Relaxed point defects in LiZn6Al17Te32 (P1)

Each is one defect in a periodic cell, named by the atoms that it adds and removes. Nearby atoms may have rearranged, and its site needn't be the most stable one. Unless it was free, the lattice is the bulk crystal's, which may come from another functional.

One Te vacancy (Al17LiTe31Zn6, charge +2), relaxed in r2SCAN:
55
Lattice="0.0006 -0.0022 11.9072 12.1309 -0.0032 0.0006 -0.0032 12.1351 -0.0023" pbc="T T T"
Zn 6.024 0.147 0.009
Zn 12.018 5.99 0
Te 1.337 1.526 1.333
Te 1.582 7.524 1.461
Te 4.583 10.576 1.482
Te 7.684 1.468 1.567
Te 4.457 4.588 1.579
Te 10.474 4.601 1.595
Te 7.615 7.482 1.56
Li 3.002 0.14 2.829
Al 0.029 3.064 2.955
Al 6.152 3.063 2.962
Al 6.056 9.094 3.071
Al 0.402 8.729 3.371
Te 10.588 1.432 4.344
Te 7.719 10.7 4.307
Te 1.586 4.658 4.387
Te 7.67 4.68 4.375
Te 4.477 7.497 4.413
Te 10.565 7.498 4.444
Te 4.588 1.56 4.471
Te 1.581 10.683 4.527
Zn 9.116 3.013 5.915
Al 6.133 12.1 5.929
Al 12.069 0.066 6.028
Zn 2.96 3.063 6.015
Al 0.018 6.009 6.015
Al 6.048 6.033 5.96
Zn 9.096 9.165 6.002
Zn 3.122 9.059 6.093
Te 7.498 1.585 7.471
Te 10.689 4.441 7.542
Te 4.61 4.491 7.538
Te 7.51 7.62 7.49
Te 4.69 10.589 7.537
Te 1.465 1.536 7.567
Te 1.422 7.639 7.567
Te 10.675 10.595 7.557
Al 9.161 0.143 8.923
Al 3.016 6.046 8.926
Al 9.108 6.059 8.862
Al 3.033 12.074 8.999
Te 4.597 1.661 10.31
Te 1.441 4.51 10.339
Te 7.528 4.484 10.339
Te 4.656 7.642 10.32
Te 10.661 7.706 10.289
Te 7.465 10.71 10.286
Te 10.69 1.556 10.396
Te 1.469 10.587 10.413
Al 8.624 8.789 11.443
Al 3.015 9.148 11.81
Al 2.962 3.01 11.89
Al 9.156 2.976 11.862
Al 6.013 5.992 11.886

One Te vacancy (Al17LiTe31Zn6, charge -2), loosely relaxed in r2SCAN:
55
Lattice="0.0006 -0.0022 11.9072 12.1309 -0.0032 0.0006 -0.0032 12.1351 -0.0023" pbc="T T T"
Al 2.954 2.983 0.016
Te 10.578 10.571 1.339
Te 1.297 1.61 1.483
Te 7.649 7.487 1.523
Te 4.579 10.559 1.451
Te 7.707 1.474 1.56
Te 4.465 4.573 1.573
Te 10.512 4.608 1.563
Te 1.59 7.492 1.553
Al 12.013 9.065 2.842
Li 2.948 0.064 2.875
Al 6.149 3.046 2.967
Al 6.115 9.073 2.995
Al 12.076 3.151 3.135
Te 7.681 10.747 4.289
Te 7.656 4.595 4.424
Te 4.495 7.531 4.366
Te 10.585 7.543 4.406
Te 1.398 10.63 4.44
Te 4.539 1.56 4.468
Te 1.402 4.778 4.628
Te 10.49 1.73 4.728
Al 6.094 6.084 5.896
Zn 9.081 9.128 5.898
Al 6.082 12.072 5.929
Al 12.037 0.064 6.02
Zn 2.911 3.118 6.026
Zn 3.023 9.087 5.963
Al 11.851 6.154 6.344
Zn 9.069 3.419 6.679
Te 7.728 7.436 7.441
Te 4.635 4.528 7.491
Te 4.65 10.518 7.481
Te 10.628 10.586 7.542
Te 1.506 1.478 7.576
Te 7.384 1.483 7.554
Te 1.517 7.721 7.607
Al 9.706 5.571 7.855
Al 3.054 6.063 8.917
Al 9.081 0.064 8.978
Al 3.073 12.021 9.019
Te 10.647 7.407 10.124
Te 10.616 1.691 10.245
Te 1.482 4.486 10.312
Te 7.57 4.544 10.303
Te 7.575 10.489 10.323
Te 4.613 1.603 10.368
Te 4.669 7.619 10.35
Te 1.479 10.633 10.485
Al 9.083 3.059 11.811
Al 9.226 8.94 11.751
Al 2.961 9.06 11.836
Zn 6.177 0.019 11.856
Al 6.112 5.958 11.882
Zn 12.071 6.069 11.86

One Te vacancy (Al17LiTe31Zn6, charge +1, atomic moments summing to 0.4 μB), relaxed in r2SCAN:
55
Lattice="0.0006 -0.0022 11.9072 12.1309 -0.0032 0.0006 -0.0032 12.1351 -0.0023" pbc="T T T"
Te 1.373 1.547 1.342
Te 4.521 4.626 1.523
Te 1.587 7.521 1.464
Te 4.591 10.587 1.491
Te 7.69 1.472 1.581
Te 10.491 4.605 1.601
Te 7.675 7.521 1.648
Li 3.017 0.141 2.842
Al 6.152 3.084 2.948
Al 0.042 3.071 2.956
Al 6.069 9.082 3.066
Al 0.383 8.726 3.358
Te 10.597 1.433 4.335
Te 7.699 10.703 4.342
Te 1.593 4.67 4.387
Te 7.67 4.677 4.384
Te 4.475 7.506 4.421
Te 4.593 1.58 4.477
Te 10.561 7.496 4.453
Te 1.551 10.689 4.511
Zn 9.113 3.007 5.912
Al 12.056 0.067 6.038
Zn 2.969 3.082 6.023
Al 0.015 6.008 6.023
Al 6.055 6.045 5.961
Zn 9.091 9.169 6.021
Al 6.124 12.113 5.952
Zn 3.094 9.069 6.074
Te 7.507 1.593 7.481
Te 10.691 4.427 7.529
Te 4.617 4.508 7.55
Te 7.532 7.598 7.507
Te 4.656 10.591 7.525
Te 1.472 1.537 7.563
Te 1.414 7.649 7.567
Te 10.672 10.599 7.575
Al 3.011 6.062 8.934
Al 9.164 6.066 8.919
Al 9.132 0.121 8.971
Al 3.034 12.08 9.016
Te 4.607 1.663 10.321
Te 1.455 4.514 10.349
Te 4.642 7.658 10.326
Te 10.671 7.716 10.317
Te 7.443 10.719 10.274
Te 10.697 1.552 10.402
Te 7.553 4.472 10.353
Te 1.464 10.602 10.431
Al 8.206 8.353 11.065
Al 3.017 9.161 11.822
Zn 6.074 0.127 11.898
Al 2.999 3.036 11.896
Al 9.17 2.972 11.875
Zn 12.008 6.011 11.883
Al 6.153 6.108 11.892

One Te vacancy (Al17LiTe31Zn6, charge -1, atomic moments summing to 0.4 μB), relaxed in r2SCAN:
55
Lattice="0.0006 -0.0022 11.9072 12.1309 -0.0032 0.0006 -0.0032 12.1351 -0.0023" pbc="T T T"
Al 2.98 2.982 0.01
Te 10.589 10.523 1.378
Te 1.319 1.605 1.47
Te 4.546 4.574 1.52
Te 7.645 7.489 1.496
Te 4.576 10.559 1.452
Te 7.743 1.478 1.55
Te 10.514 4.617 1.554
Te 1.584 7.461 1.558
Li 2.954 0.06 2.892
Al 12.012 9.006 2.889
Al 6.198 3.053 2.969
Al 6.098 9.069 3.001
Al 12.093 3.147 3.098
Te 7.68 10.74 4.292
Te 7.681 4.658 4.435
Te 4.471 7.524 4.369
Te 1.388 10.612 4.445
Te 4.562 1.582 4.455
Te 10.532 7.501 4.468
Te 10.497 1.731 4.701
Te 1.382 4.756 4.651
Al 6.059 6.097 5.917
Zn 9.051 9.142 5.935
Al 6.1 12.104 5.932
Al 12.044 0.055 6.024
Zn 2.921 3.094 6.033
Zn 2.998 9.072 5.986
Al 11.815 6.066 6.333
Zn 9.137 3.423 6.488
Te 7.439 1.543 7.538
Te 4.623 4.522 7.501
Te 7.638 7.491 7.484
Te 4.651 10.532 7.471
Te 10.624 10.595 7.545
Te 1.506 1.472 7.575
Te 1.449 7.667 7.607
Al 9.512 5.629 8.162
Al 3.036 6.056 8.92
Al 9.109 0.099 8.977
Al 3.066 12.006 9.022
Te 10.659 7.441 10.107
Te 10.678 1.728 10.205
Te 7.617 4.509 10.233
Te 1.482 4.471 10.315
Te 4.658 7.639 10.32
Te 7.582 10.531 10.314
Te 4.615 1.588 10.36
Te 1.469 10.603 10.469
Al 9.141 3.039 11.801
Al 6.141 5.994 11.804
Zn 12.081 6.056 11.847
Al 9.199 8.969 11.752
Al 2.951 9.054 11.849
Zn 6.174 0.028 11.869

One Te vacancy (Al17LiTe31Zn6, charge -3, atomic moments summing to 0.4 μB), loosely relaxed in r2SCAN:
55
Lattice="0.0006 -0.0022 11.9072 12.1309 -0.0032 0.0006 -0.0032 12.1351 -0.0023" pbc="T T T"
Te 1.33 1.566 1.415
Te 7.645 7.534 1.522
Te 4.574 10.574 1.454
Te 10.568 10.737 1.53
Te 7.67 1.483 1.564
Te 4.388 4.599 1.581
Te 10.531 4.599 1.556
Te 1.609 7.542 1.597
Li 2.948 0.061 2.885
Al 6.081 3.053 2.933
Al 12.015 9.113 2.881
Al 6.102 9.068 3.005
Al 12.12 3.106 3.064
Te 7.598 4.589 4.341
Te 7.661 10.717 4.326
Te 4.501 7.532 4.399
Te 10.603 7.54 4.39
Te 4.534 1.537 4.477
Te 1.445 10.618 4.479
Te 10.545 1.618 4.58
Te 1.444 4.722 4.552
Al 6.129 6.077 5.908
Zn 9.089 9.067 5.914
Al 12.045 0.045 6.008
Zn 2.916 3.109 6.012
Zn 3.015 9.045 6.023
Al 6.083 12.064 5.954
Al 11.793 5.988 6.296
Zn 9.196 3.385 6.431
Te 7.427 1.507 7.486
Te 4.633 4.526 7.494
Te 7.818 7.326 7.453
Te 4.632 10.526 7.504
Te 10.624 10.587 7.538
Te 1.47 1.507 7.569
Te 1.447 7.656 7.572
Al 9.796 5.311 7.879
Al 3.026 6.068 8.9
Al 9.057 0.074 8.958
Al 3.046 12.046 9.006
Te 4.599 1.619 10.34
Te 10.59 1.646 10.295
Te 1.44 4.532 10.325
Te 7.602 4.603 10.321
Te 10.626 7.617 10.304
Te 4.651 7.607 10.353
Te 7.574 10.52 10.355
Te 1.476 10.618 10.452
Zn 6.156 0.045 11.847
Al 9.065 3.074 11.815
Al 2.96 9.069 11.836
Al 2.942 3.012 11.889
Al 6.11 5.958 11.905
Zn 12.039 6.18 11.898
Al 9.285 9.112 11.883

One Li vacancy (Al17Te32Zn6, charge -1), relaxed in r2SCAN:
55
Lattice="0.0006 -0.0022 11.9072 12.1309 -0.0032 0.0006 -0.0032 12.1351 -0.0023" pbc="T T T"
Zn 6.053 -0.001 0.002
Al 2.981 2.962 0.026
Al 6.062 6.068 0.005
Zn 12.121 6.065 0.009
Al 9.16 9.163 0.013
Te 1.532 1.473 1.515
Te 7.634 7.54 1.546
Te 10.6 10.678 1.485
Te 7.647 1.476 1.564
Te 4.493 4.6 1.555
Te 10.543 4.58 1.563
Te 1.59 7.523 1.567
Te 4.477 10.629 1.559
Al 0.072 3.03 2.942
Al 12.069 9.118 2.91
Al 6.094 3.023 3.001
Al 6.05 9.117 3.007
Te 7.679 10.718 4.326
Te 4.498 1.452 4.38
Te 10.6 1.472 4.385
Te 7.652 4.631 4.391
Te 1.577 4.65 4.408
Te 4.499 7.516 4.406
Te 10.587 7.525 4.421
Te 1.534 10.684 4.367
Al 6.059 6.052 5.95
Zn 9.104 9.132 5.949
Al 6.071 12.115 5.91
Zn 2.98 2.989 5.965
Zn 9.113 3.004 5.966
Al 12.128 6.062 5.976
Zn 2.989 9.118 5.957
Al 12.121 12.128 5.955
Te 7.481 1.549 7.49
Te 4.609 4.483 7.503
Te 10.679 4.491 7.544
Te 1.44 7.632 7.55
Te 7.511 7.621 7.5
Te 4.626 10.573 7.484
Te 10.652 10.6 7.534
Te 1.46 1.503 7.557
Al 3.021 6.03 8.924
Al 9.119 6.098 8.924
Al 9.097 0.071 8.983
Al 3.03 12.048 9
Te 4.613 1.602 10.334
Te 4.626 7.644 10.341
Te 10.679 7.675 10.326
Te 10.659 1.566 10.378
Te 1.478 4.474 10.359
Te 7.527 4.501 10.361
Te 7.534 10.547 10.353
Te 1.471 10.571 10.411
Al 9.148 2.973 11.885
Al 2.975 9.127 11.882

One Zn vacancy (Al17LiTe32Zn5, charge -2), relaxed in r2SCAN:
55
Lattice="0.0006 -0.0022 11.9072 12.1309 -0.0032 0.0006 -0.0032 12.1351 -0.0023" pbc="T T T"
Al 3.018 2.999 0.002
Te 1.405 1.529 1.398
Te 10.541 4.602 1.547
Te 7.656 7.531 1.514
Te 4.586 10.528 1.505
Te 10.56 10.669 1.463
Te 7.646 1.483 1.551
Te 4.49 4.615 1.571
Te 1.559 7.556 1.572
Al 12.021 9.149 2.941
Al 0.039 3.07 2.981
Al 6.126 3.057 2.986
Li 2.9 12.107 2.976
Al 6.082 9.009 3.104
Te 10.59 1.473 4.379
Te 7.685 4.634 4.383
Te 1.572 4.663 4.408
Te 10.562 7.49 4.424
Te 7.677 10.718 4.351
Te 4.577 1.527 4.47
Te 4.491 7.549 4.47
Te 1.458 10.475 4.559
Al 6.037 6.073 5.89
Al -0.002 12.121 5.924
Zn 2.952 3.043 6.016
Zn 9.117 3.014 5.964
Al 0.029 6.116 6.036
Zn 9.113 9.117 5.955
Al 6.07 12.033 6.022
Te 4.546 10.536 7.416
Te 7.496 1.564 7.487
Te 4.632 4.487 7.509
Te 10.68 4.486 7.536
Te 1.525 7.648 7.465
Te 7.508 7.604 7.495
Te 10.648 10.619 7.535
Te 1.449 1.505 7.553
Al 2.964 6.046 8.85
Al 9.137 6.109 8.903
Al 3.1 12.032 8.935
Al 9.09 0.074 8.966
Te 4.628 1.617 10.337
Te 4.599 7.634 10.314
Te 10.714 7.696 10.281
Te 7.526 10.537 10.311
Te 10.644 1.568 10.374
Te 1.49 4.476 10.359
Te 7.533 4.52 10.359
Te 1.501 10.653 10.437
Al 2.949 9.107 11.846
Zn 6.085 0.004 11.863
Al 9.146 2.991 11.874
Zn 0.001 6.091 11.892
Al 6.049 6.088 11.897
Al 9.159 9.146 11.872

One Zn vacancy (Al17LiTe32Zn5, charge -1, atomic moments summing to 0.6 μB), relaxed in r2SCAN:
55
Lattice="0.0006 -0.0022 11.9072 12.1309 -0.0032 0.0006 -0.0032 12.1351 -0.0023" pbc="T T T"
Al 6.066 6.091 0.01
Te 1.428 1.539 1.397
Te 10.62 10.685 1.407
Te 10.531 4.603 1.55
Te 7.661 7.545 1.536
Te 4.565 10.538 1.51
Te 7.637 1.473 1.555
Te 4.486 4.632 1.582
Te 1.551 7.536 1.588
Al 12.011 9.148 2.941
Al 0.024 3.074 2.978
Al 6.123 3.059 2.987
Li 2.893 12.104 2.996
Al 6.07 9.026 3.112
Te 7.68 10.718 4.345
Te 10.579 1.477 4.371
Te 7.682 4.644 4.382
Te 1.566 4.672 4.423
Te 10.544 7.496 4.426
Te 4.571 1.537 4.475
Te 4.475 7.522 4.483
Te 1.445 10.479 4.557
Al 6.048 6.051 5.924
Al 12.107 12.118 5.918
Zn 2.944 3.043 6.02
Zn 9.129 3.028 5.962
Al 0.005 6.138 6.042
Zn 9.095 9.116 5.964
Al 6.088 12.064 6.009
Te 1.685 7.667 7.373
Te 4.57 10.537 7.398
Te 1.424 1.508 7.547
Te 7.502 1.583 7.489
Te 4.635 4.462 7.526
Te 7.494 7.611 7.512
Te 10.634 10.62 7.53
Te 10.699 4.496 7.553
Al 3.008 6.033 8.895
Al 9.12 6.1 8.907
Al 3.082 12.037 8.89
Al 9.089 0.083 8.97
Te 4.6 1.59 10.335
Te 1.473 4.486 10.348
Te 4.624 7.642 10.331
Te 10.699 7.682 10.283
Te 1.493 10.54 10.349
Te 7.514 10.545 10.307
Te 10.655 1.575 10.37
Te 7.527 4.513 10.369
Zn 6.079 0.003 11.869
Al 3.017 3.018 11.898
Al 9.143 2.98 11.88
Zn 12.118 6.085 11.901
Al 2.961 9.068 11.879
Al 9.148 9.161 11.871

One Al vacancy (Al16LiTe32Zn6, charge -3), relaxed in r2SCAN:
55
Lattice="0.0006 -0.0022 11.9072 12.1309 -0.0032 0.0006 -0.0032 12.1351 -0.0023" pbc="T T T"
Zn 12.115 6.059 -0.002
Al 3.064 3.058 0.093
Al 9.098 9.082 0.133
Te 1.384 1.509 1.362
Te 7.689 1.491 1.541
Te 4.573 4.63 1.464
Te 10.524 4.566 1.545
Te 1.596 7.537 1.547
Te 7.569 7.505 1.492
Te 4.554 10.556 1.458
Te 10.628 10.689 1.458
Li 2.976 0.053 2.908
Al 0.05 3.069 2.936
Al 6.061 3.091 2.855
Al 12.017 9.064 2.853
Al 6.182 9.066 2.951
Te 10.61 1.484 4.394
Te 7.635 4.615 4.379
Te 1.602 4.678 4.359
Te 4.544 7.543 4.397
Te 10.552 7.484 4.385
Te 7.685 10.725 4.367
Te 4.598 1.539 4.474
Te 1.451 10.563 4.468
Al 12.114 6.047 5.946
Al 12.09 0.009 5.993
Zn 9.087 3.023 5.977
Zn 2.975 3.076 5.991
Al 6.067 6.045 5.955
Zn 3.056 9.036 6.023
Zn 9.085 9.075 5.956
Al 6.096 12.077 5.975
Te 1.486 1.501 7.535
Te 7.486 1.544 7.53
Te 4.578 4.533 7.533
Te 10.696 4.483 7.524
Te 1.408 7.606 7.536
Te 7.544 7.56 7.529
Te 4.634 10.55 7.538
Te 10.633 10.588 7.532
Al 9.096 0.05 9.022
Al 9.097 5.98 9.032
Al 3.028 6.117 9.02
Al 3.031 12.05 9.035
Te 4.606 1.613 10.337
Te 10.662 7.673 10.348
Te 10.69 1.512 10.385
Te 1.475 4.456 10.362
Te 7.502 4.554 10.438
Te 4.618 7.575 10.395
Te 7.552 10.519 10.365
Te 1.426 10.65 10.457
Al 9.109 3.026 11.745
Al 2.985 9.051 11.725
Zn 6.117 0.038 11.871

One interstitial Te atom (Al17LiTe33Zn6, charge -2), loosely relaxed in r2SCAN:
57
Lattice="0.0006 -0.0022 11.9072 12.1309 -0.0032 0.0006 -0.0032 12.1351 -0.0023" pbc="T T T"
Zn 12.127 6.08 0.068
Al 2.167 9.616 0.392
Te 11.986 10.597 1.177
Te 7.379 7.122 1.318
Te 1.431 1.595 1.422
Te 4.522 10.574 1.436
Te 7.564 1.491 1.543
Te 4.399 4.566 1.548
Te 10.477 4.599 1.577
Te 1.789 7.286 1.632
Te 8.856 10.248 1.957
Al 6.491 9.271 2.779
Al 6.071 3.076 2.944
Li 2.983 0.026 2.953
Al 12.113 3.065 2.963
Al 0.181 8.923 3.027
Te 1.51 4.707 4.35
Te 4.733 7.697 4.326
Te 10.571 1.405 4.352
Te 7.649 4.63 4.378
Te 10.486 7.613 4.41
Te 4.519 1.601 4.516
Te 1.582 10.557 4.642
Te 7.504 10.906 4.755
Zn 9.104 2.994 5.938
Al 6.062 6.101 5.906
Al 12.054 6.115 5.913
Al 12.098 0.01 6.008
Zn 2.892 3.136 5.961
Zn 3.226 9.055 6.06
Zn 9.042 9.209 6.053
Al 6.001 0.172 6.209
Te 4.571 4.536 7.446
Te 1.4 1.616 7.526
Te 10.679 4.502 7.498
Te 1.458 7.586 7.452
Te 7.508 7.588 7.542
Te 7.515 1.721 7.645
Te 10.634 10.643 7.59
Te 4.626 10.664 7.628
Al 2.985 6.035 8.92
Al 9.13 6.071 8.937
Al 2.993 0.041 8.951
Al 9.066 0.08 9.043
Te 1.49 10.439 9.96
Te 7.367 10.533 10.151
Te 4.544 1.678 10.328
Te 7.529 4.399 10.259
Te 1.369 4.47 10.304
Te 4.445 7.603 10.335
Te 10.645 7.689 10.368
Te 10.648 1.461 10.523
Al 5.817 5.885 11.646
Zn 6.015 0 11.804
Al 8.717 8.874 11.756
Al 9.101 2.974 11.888
Al 2.927 3.063 11.881

One interstitial Te atom (Al17LiTe33Zn6, charge -1, atomic moments summing to 0.6 μB), loosely relaxed in r2SCAN:
57
Lattice="0.0006 -0.0022 11.9072 12.1309 -0.0032 0.0006 -0.0032 12.1351 -0.0023" pbc="T T T"
Al 9.081 2.965 0.013
Zn 12.053 6.034 0.007
Al 2.643 9.217 0.223
Te 0.394 10.769 0.842
Te 7.498 7.215 1.341
Te 4.641 10.535 1.519
Te 7.541 1.475 1.575
Te 1.467 1.741 1.558
Te 4.388 4.6 1.587
Te 10.428 4.623 1.582
Te 1.536 7.28 1.682
Te 9.306 10.233 1.97
Al 11.897 9.074 2.752
Al 6.675 9.301 2.827
Li 2.932 12.089 2.937
Al 6.03 3.055 2.991
Al 12.069 3.165 3.042
Te 4.763 7.735 4.274
Te 10.545 1.468 4.384
Te 7.605 4.633 4.389
Te 1.509 4.725 4.442
Te 4.462 1.575 4.535
Te 10.456 7.563 4.459
Te 1.369 10.534 4.513
Te 7.612 10.95 4.71
Al 6.015 6.124 5.902
Zn 3.135 9.08 5.899
Al 12.054 0.014 6.005
Zn 9.049 3.014 5.97
Zn 2.867 3.111 6.044
Al 12.018 6.098 5.969
Zn 9.042 9.167 6.074
Al 5.988 0.139 6.169
Te 1.467 7.61 7.42
Te 10.63 4.485 7.546
Te 4.563 4.561 7.488
Te 1.346 1.576 7.58
Te 7.456 1.699 7.648
Te 7.44 7.61 7.564
Te 4.546 10.635 7.551
Te 10.61 10.652 7.613
Al 2.961 6.07 8.928
Al 9.057 6.066 8.929
Al 9.049 0.103 9.046
Al 2.937 12.129 8.963
Te 1.57 10.158 9.906
Te 7.371 10.549 10.2
Te 7.482 4.401 10.309
Te 1.363 4.473 10.276
Te 10.639 7.672 10.293
Te 4.483 1.628 10.358
Te 4.448 7.63 10.429
Te 10.628 1.48 10.533
Al 8.824 8.94 11.736
Zn 6.014 0.012 11.836
Al 5.868 5.91 11.762
Al 2.923 3.112 11.885

One interstitial Te atom (Al17LiTe33Zn6, charge -3, atomic moments summing to 0.4 μB), loosely relaxed in r2SCAN:
57
Lattice="0.0006 -0.0022 11.9072 12.1309 -0.0032 0.0006 -0.0032 12.1351 -0.0023" pbc="T T T"
Zn 0.053 6.098 0.03
Al 2.178 9.614 0.414
Te 11.992 10.584 1.215
Te 7.36 7.105 1.32
Te 1.418 1.602 1.442
Te 4.53 10.602 1.423
Te 7.577 1.48 1.556
Te 4.395 4.527 1.55
Te 10.496 4.629 1.551
Te 1.81 7.271 1.645
Te 8.854 10.211 1.916
Al 6.477 9.279 2.764
Li 2.96 0.006 2.959
Al 6.089 3.056 2.955
Al 12.086 3.083 2.965
Al 0.233 8.901 3.055
Te 10.516 1.445 4.337
Te 4.703 7.723 4.313
Te 7.635 4.626 4.378
Te 1.504 4.693 4.37
Te 10.494 7.609 4.407
Te 4.512 1.592 4.518
Te 1.579 10.547 4.668
Te 7.52 10.889 4.74
Zn 9.074 3.004 5.931
Al 12.048 6.109 5.922
Al 6.092 6.169 5.886
Al 12.116 0.088 5.984
Zn 2.912 3.141 5.996
Zn 3.214 9.051 6.056
Zn 9.073 9.214 6.064
Al 6.001 0.149 6.192
Te 4.604 4.573 7.431
Te 10.656 4.505 7.503
Te 1.456 7.575 7.463
Te 1.406 1.662 7.58
Te 7.504 1.698 7.639
Te 7.514 7.639 7.578
Te 4.606 10.668 7.628
Te 10.658 10.679 7.57
Al 2.988 6.015 8.915
Al 9.117 6.098 8.947
Al 2.977 0.054 8.964
Al 9.059 0.056 9.042
Te 1.488 10.435 9.976
Te 7.361 10.489 10.122
Te 4.54 1.671 10.327
Te 1.381 4.433 10.286
Te 7.523 4.402 10.255
Te 4.431 7.592 10.345
Te 10.651 7.681 10.374
Te 10.624 1.456 10.527
Al 5.8 5.863 11.652
Al 8.684 8.828 11.713
Zn 6.073 0.009 11.766
Al 2.921 3.034 11.869
Al 9.096 2.983 11.902

One interstitial Li atom (Al17Li2Te32Zn6, charge +1), relaxed in r2SCAN:
57
Lattice="0.0006 -0.0022 11.9072 12.1309 -0.0032 0.0006 -0.0032 12.1351 -0.0023" pbc="T T T"
Te 1.474 1.567 1.449
Te 7.648 1.449 1.546
Te 4.477 4.587 1.537
Te 1.556 7.49 1.542
Te 7.615 7.484 1.534
Te 4.557 10.539 1.45
Te 10.502 4.576 1.555
Te 10.447 10.58 1.574
Al 12.023 9.021 2.905
Li 2.994 12.13 2.938
Al 6.126 3.045 2.955
Al 12.112 3.058 2.994
Al 6.057 9.046 3.033
Te 7.656 10.686 4.322
Te 10.56 1.433 4.37
Te 1.564 4.649 4.375
Te 7.661 4.634 4.369
Te 4.467 7.467 4.387
Te 10.528 7.467 4.401
Te 4.562 1.539 4.463
Te 1.437 10.551 4.452
Zn 9.085 2.996 5.95
Al 6.05 6.026 5.937
Al 12.095 6.037 5.949
Zn 9.086 9.093 5.943
Al 6.083 12.06 5.928
Zn 2.927 3.046 5.997
Zn 3.025 9.029 5.997
Al 12.066 12.127 5.972
Te 1.427 1.502 7.536
Te 7.463 1.529 7.474
Te 4.602 4.464 7.503
Te 10.661 4.474 7.515
Te 1.411 7.587 7.529
Te 7.482 7.609 7.489
Te 4.621 10.54 7.482
Te 10.643 10.561 7.528
Al 9.065 0.021 8.923
Al 3.005 6.008 8.896
Al 9.097 6.08 8.889
Al 3.036 12.066 8.932
Te 10.592 1.661 10.238
Te 4.612 1.582 10.297
Te 1.448 4.455 10.321
Te 7.501 4.482 10.33
Te 4.616 7.622 10.302
Te 10.667 7.65 10.298
Te 1.506 10.461 10.281
Te 7.523 10.521 10.312
Zn 6.101 0.01 11.841
Al 3.024 3.011 11.843
Li 12.007 12.076 11.77
Al 9.101 2.989 11.879
Al 6.044 6.044 11.877
Zn 12.083 6.024 11.886
Al 2.962 9.042 11.853
Al 9.099 9.077 11.868

One interstitial Zn atom (Al17LiTe32Zn7, charge +2), relaxed in r2SCAN:
57
Lattice="0.0006 -0.0022 11.9072 12.1309 -0.0032 0.0006 -0.0032 12.1351 -0.0023" pbc="T T T"
Al 9.136 2.988 0.046
Zn 12.126 6.034 0.012
Al 6.09 6.052 0.011
Al 2.998 9.042 0.017
Te 1.503 1.536 1.483
Te 4.608 10.543 1.484
Te 7.679 1.43 1.59
Te 4.515 4.579 1.575
Te 10.547 4.579 1.592
Te 1.589 7.488 1.592
Te 7.674 7.498 1.576
Te 10.528 10.622 1.594
Al 6.17 3.044 3.002
Al 12.097 9.025 2.978
Li 3.069 12.12 2.988
Al 12.12 3.054 3.053
Al 6.094 9.041 3.079
Te 10.575 1.42 4.41
Te 1.598 4.641 4.407
Te 7.707 4.646 4.393
Te 4.505 7.452 4.419
Te 10.561 7.476 4.437
Te 7.685 10.681 4.379
Te 4.616 1.541 4.524
Te 1.501 10.562 4.499
Zn 9.106 3.004 5.977
Zn 2.979 3.061 6.039
Al 0.004 6.039 5.991
Al 6.094 6.022 5.973
Zn 3.078 9.01 6.031
Zn 9.105 9.081 5.993
Al 6.127 12.063 6.003
Al 12.105 12.129 6.004
Te 7.536 1.526 7.549
Te 4.653 4.462 7.55
Te 7.502 7.609 7.542
Te 4.636 10.538 7.548
Te 1.447 1.529 7.561
Te 10.689 4.464 7.553
Te 1.458 7.59 7.57
Te 10.699 10.537 7.552
Al 3.049 6.004 8.931
Al 9.132 6.083 8.921
Al 3.056 12.112 8.952
Al 9.133 12.116 8.951
Te 4.653 1.589 10.322
Te 10.698 1.608 10.332
Te 4.641 7.634 10.341
Te 10.718 7.652 10.327
Te 7.565 10.522 10.342
Te 1.48 4.456 10.356
Te 7.556 4.469 10.37
Te 1.495 10.523 10.369
Zn 6.134 0.016 11.865
Al 3.069 3.019 11.855
Al 9.14 9.079 11.874
Zn 12.061 12.065 11.873

One interstitial Al atom (Al18LiTe32Zn6, charge +3), relaxed in r2SCAN:
57
Lattice="0.0006 -0.0022 11.9072 12.1309 -0.0032 0.0006 -0.0032 12.1351 -0.0023" pbc="T T T"
Al 9.075 3.009 0.03
Te 1.453 1.542 1.44
Te 4.571 10.548 1.434
Te 4.469 4.573 1.536
Te 1.549 7.48 1.546
Te 7.627 7.493 1.545
Te 10.503 10.626 1.542
Te 7.64 1.424 1.55
Te 10.5 4.59 1.554
Li 3.042 12.113 2.947
Al 6.131 3.042 2.967
Al 12.031 3.063 3.043
Al 6.038 9.038 3.048
Al 12.097 9.018 2.963
Te 1.552 4.642 4.344
Te 7.637 10.672 4.346
Te 10.51 1.402 4.37
Te 7.665 4.646 4.354
Te 4.449 7.444 4.376
Te 10.521 7.479 4.379
Te 4.573 1.542 4.485
Te 1.475 10.573 4.464
Zn 9.055 3.01 5.94
Al 6.051 6.027 5.93
Al 12.094 6.038 5.942
Al 12.065 -0.004 5.962
Zn 2.944 3.082 5.984
Zn 3.039 9.002 5.996
Zn 9.063 9.066 5.951
Al 6.084 12.065 5.968
Te 7.496 1.528 7.517
Te 1.391 1.558 7.505
Te 4.615 4.464 7.504
Te 10.648 4.469 7.508
Te 1.409 7.592 7.528
Te 7.454 7.617 7.503
Te 4.587 10.538 7.516
Te 10.681 10.512 7.502
Al 3.026 0.026 8.87
Al 3.006 6.003 8.874
Al 9.089 6.089 8.87
Al 9.082 12.067 8.866
Te 4.623 1.592 10.272
Te 10.661 1.57 10.304
Te 1.431 4.459 10.304
Te 7.517 4.466 10.321
Te 4.592 7.638 10.292
Te 10.68 7.653 10.283
Te 7.523 10.514 10.297
Te 1.45 10.55 10.329
Zn 6.105 0.015 11.817
Al 3.048 3.041 11.775
Al 9.075 9.047 11.815
Al 6.044 6.047 11.872
Zn 12.081 6.028 11.874
Al 2.971 9.025 11.903
Al 12.053 12.073 11.855
